Relaxed structures: Im-3m Nb(100) on R-3m Ba3Nb2O8(01-12)

9 cells of Nb(100) on 2 of Ba3Nb2O8(01-12), with [031] along [20-2-1]; the film is strained by +2.5% and −5.0% in the plane and +1.9% along its normal. The learned potential PET-MAD placed the film on the substrate, for up to three pairs of terminations. DFT then relaxed up to 6 Å on each side of the interface, with the rest of the substrate held and the rest of the film rigid, and the same atoms of each slab alone.

The interface (Ba24Nb79O64), relaxed in r2SCAN+rVV10:
167
Lattice="6.0061 7.9162 0 -6.0061 7.9162 0 0 0 43.2" pbc="T T F"
O -0.548 5.894 6.552
O -0.548 13.81 6.552
Ba -2.871 4.947 7.128
Ba 3.135 4.947 7.128
O -0.544 0.85 7.519
O -0.544 8.766 7.519
Nb -0.049 7.051 7.885
Nb -0.049 14.967 7.885
O -4.215 6.821 8.353
O 1.791 6.821 8.353
O 1.659 3.398 8.717
O 1.66 11.314 8.717
O -1.536 3.591 8.849
O -1.536 11.507 8.849
Ba -2.746 9.051 8.995
Ba 3.26 9.051 8.995
O -1.215 6.671 9.296
O 4.791 6.67 9.296
Nb 0.084 3.256 9.701
Nb 0.084 11.173 9.701
O -0.064 1.651 10.599
O -0.064 9.567 10.599
Ba -2.985 5.156 10.743
Ba 3.021 5.156 10.743
O 0.237 4.549 11.016
O 0.237 12.465 11.016
O -3.073 7.823 11.353
O 2.933 7.823 11.353
Ba -0.004 7.215 11.708
Ba -0.004 15.131 11.708
O -2.962 10.799 11.909
O 3.044 10.799 11.909
Nb -3.003 9.132 12.674
Nb 3.003 9.132 12.674
O -1.495 5.683 13.386
O 1.495 5.683 13.386
O -1.495 13.599 13.386
O 1.495 13.599 13.386
Ba 0 3.359 13.558
Ba 0 11.276 13.558
O -4.511 8.952 13.73
O -1.495 8.952 13.73
O 1.495 8.952 13.73
O 4.511 8.952 13.73
Nb -3.003 5.503 14.442
Nb 3.003 5.503 14.442
O -3.003 11.765 15.248
O 3.003 11.765 15.248
Ba 0 7.45 15.422
Ba 0 15.366 15.422
O -3.003 6.827 15.734
O 3.003 6.827 15.734
O 0 2.17 16.058
O 0 10.086 16.058
Ba -3.003 9.463 16.37
Ba 3.003 9.463 16.37
O 0 5.148 16.544
O 0 13.064 16.544
Nb 0 3.494 17.349
Nb 0 11.411 17.349
O -4.498 7.961 18.062
O -1.508 7.961 18.062
O 1.508 7.961 18.062
O 4.498 7.961 18.062
Ba -3.003 5.638 18.234
Ba 3.003 5.638 18.234
O -1.508 3.314 18.406
O 1.508 3.314 18.406
O -1.508 11.23 18.406
O 1.508 11.23 18.406
Nb 0 7.781 19.118
Nb 0 15.697 19.118
O 0.111 13.976 19.739
O 0.041 6.089 19.807
Ba -3.041 9.644 20.136
Ba 3.039 9.648 20.133
O 0.051 1.146 20.467
O -0.033 9.075 20.479
O -2.919 4.394 20.745
O 2.883 4.299 20.768
Ba 0.01 3.823 20.95
O 3.257 7.214 20.885
Ba 0.217 11.804 20.917
O -2.773 7.314 21.212
Nb 3.105 5.707 21.941
Nb -2.899 5.691 22.08
O -1.273 13.312 22.743
O 1.442 13.336 22.834
O -1.308 2.36 22.933
Ba -0.078 7.779 22.894
O 1.672 9.963 22.872
O -1.294 5.411 22.962
O 1.555 5.768 22.956
O -4.17 9.886 22.973
Ba 0.077 15.701 22.96
Nb 3.185 9.915 23.95
Ba 0.408 3.972 24.358
O -3.171 7.522 24.442
O 3.649 8.069 24.365
Ba 0.001 11.787 24.42
Nb -3.134 9.532 24.48
O -1.086 9.331 24.758
O -2.745 11.486 24.805
O 3.022 11.522 25.089
Nb -3.615 7.155 26.317
Nb 3.768 8.104 26.367
Nb -1.982 4.691 26.628
Nb 0.735 1.484 26.653
Nb -0.749 8.965 26.684
Nb 2.13 10.444 26.744
Nb -2.866 11.678 26.762
Nb 1.18 6.393 26.936
Nb -0.333 13.784 26.893
Nb 0.745 4.098 28.244
Nb -1.241 6.779 28.317
Nb -3.15 9.36 28.253
Nb 4.178 10.271 28.296
Nb -0.494 11.182 28.291
Nb 2.084 12.927 28.349
Nb 3.481 5.934 28.437
Nb 1.508 8.449 28.433
Nb 0.142 15.601 28.491
Nb 0.476 1.977 29.995
Nb -1.536 4.576 29.98
Nb 1.125 6.288 30.014
Nb -0.89 8.958 29.957
Nb 1.79 10.698 30.027
Nb -2.874 11.568 29.977
Nb -0.178 13.309 30.049
Nb -3.484 7.209 30.054
Nb 3.777 8.097 30.108
Nb 0.811 4.114 31.688
Nb 3.481 5.873 31.688
Nb -1.191 6.753 31.688
Nb 1.479 8.512 31.688
Nb -3.193 9.392 31.688
Nb 4.148 10.271 31.688
Nb -0.523 11.151 31.688
Nb 2.146 12.91 31.688
Nb 0.144 15.549 31.688
Nb 0.478 1.915 33.376
Nb -1.524 4.554 33.376
Nb 1.146 6.313 33.376
Nb -3.526 7.193 33.376
Nb 3.815 8.072 33.376
Nb -0.856 8.952 33.376
Nb 1.813 10.711 33.376
Nb -2.858 11.591 33.376
Nb -0.189 13.35 33.376
Nb 0.811 4.111 35.051
Nb 3.481 5.87 35.051
Nb -1.191 6.75 35.051
Nb 1.479 8.509 35.051
Nb -3.193 9.389 35.051
Nb 4.148 10.268 35.051
Nb -0.523 11.148 35.051
Nb 2.146 12.907 35.051
Nb 0.144 15.546 35.051
Nb 0.479 1.909 36.569
Nb -1.523 4.547 36.569
Nb 1.146 6.307 36.569
Nb -3.525 7.186 36.569
Nb 3.816 8.066 36.569
Nb -0.856 8.945 36.569
Nb 1.814 10.704 36.569
Nb -2.858 11.584 36.569
Nb -0.188 13.343 36.569

The strained slab of Im-3m Nb(100) alone (Nb63), relaxed in r2SCAN+rVV10:
63
Lattice="6.0061 7.9162 0 -6.0061 7.9162 0 0 0 23.04" pbc="T T F"
Nb 0.462 1.932 6.647
Nb -1.54 4.571 6.647
Nb 1.13 6.33 6.647
Nb -3.542 7.21 6.647
Nb 3.799 8.089 6.647
Nb -0.872 8.969 6.647
Nb 1.797 10.728 6.647
Nb -2.874 11.607 6.647
Nb -0.205 13.367 6.647
Nb 0.795 4.133 8.163
Nb 3.465 5.892 8.163
Nb -1.207 6.772 8.163
Nb 1.463 8.531 8.163
Nb -3.209 9.411 8.163
Nb 4.132 10.29 8.163
Nb -0.539 11.17 8.163
Nb 2.13 12.929 8.163
Nb 0.128 15.568 8.163
Nb 0.461 1.935 9.825
Nb -1.541 4.574 9.825
Nb 1.129 6.333 9.825
Nb -3.543 7.213 9.825
Nb 3.798 8.092 9.825
Nb -0.873 8.972 9.825
Nb 1.796 10.731 9.825
Nb -2.875 11.611 9.825
Nb -0.206 13.37 9.825
Nb 0.795 4.135 11.518
Nb 3.465 5.894 11.518
Nb -1.207 6.774 11.518
Nb 1.463 8.533 11.518
Nb -3.209 9.413 11.518
Nb 4.132 10.292 11.518
Nb -0.54 11.172 11.518
Nb 2.13 12.931 11.518
Nb 0.128 15.57 11.518
Nb 0.462 1.936 13.206
Nb -1.54 4.575 13.206
Nb 1.13 6.334 13.206
Nb -3.542 7.214 13.206
Nb 3.799 8.094 13.206
Nb -0.872 8.973 13.206
Nb 1.797 10.732 13.206
Nb -2.874 11.612 13.206
Nb -0.205 13.371 13.206
Nb 0.795 4.133 14.881
Nb 3.465 5.892 14.881
Nb -1.207 6.771 14.881
Nb 1.463 8.53 14.881
Nb -3.209 9.41 14.881
Nb 4.132 10.29 14.881
Nb -0.539 11.169 14.881
Nb 2.13 12.928 14.881
Nb 0.128 15.567 14.881
Nb 0.463 1.93 16.399
Nb -1.539 4.569 16.399
Nb 1.13 6.328 16.399
Nb -3.541 7.207 16.399
Nb 3.8 8.087 16.399
Nb -0.872 8.966 16.399
Nb 1.798 10.726 16.399
Nb -2.874 11.605 16.399
Nb -0.205 13.364 16.399
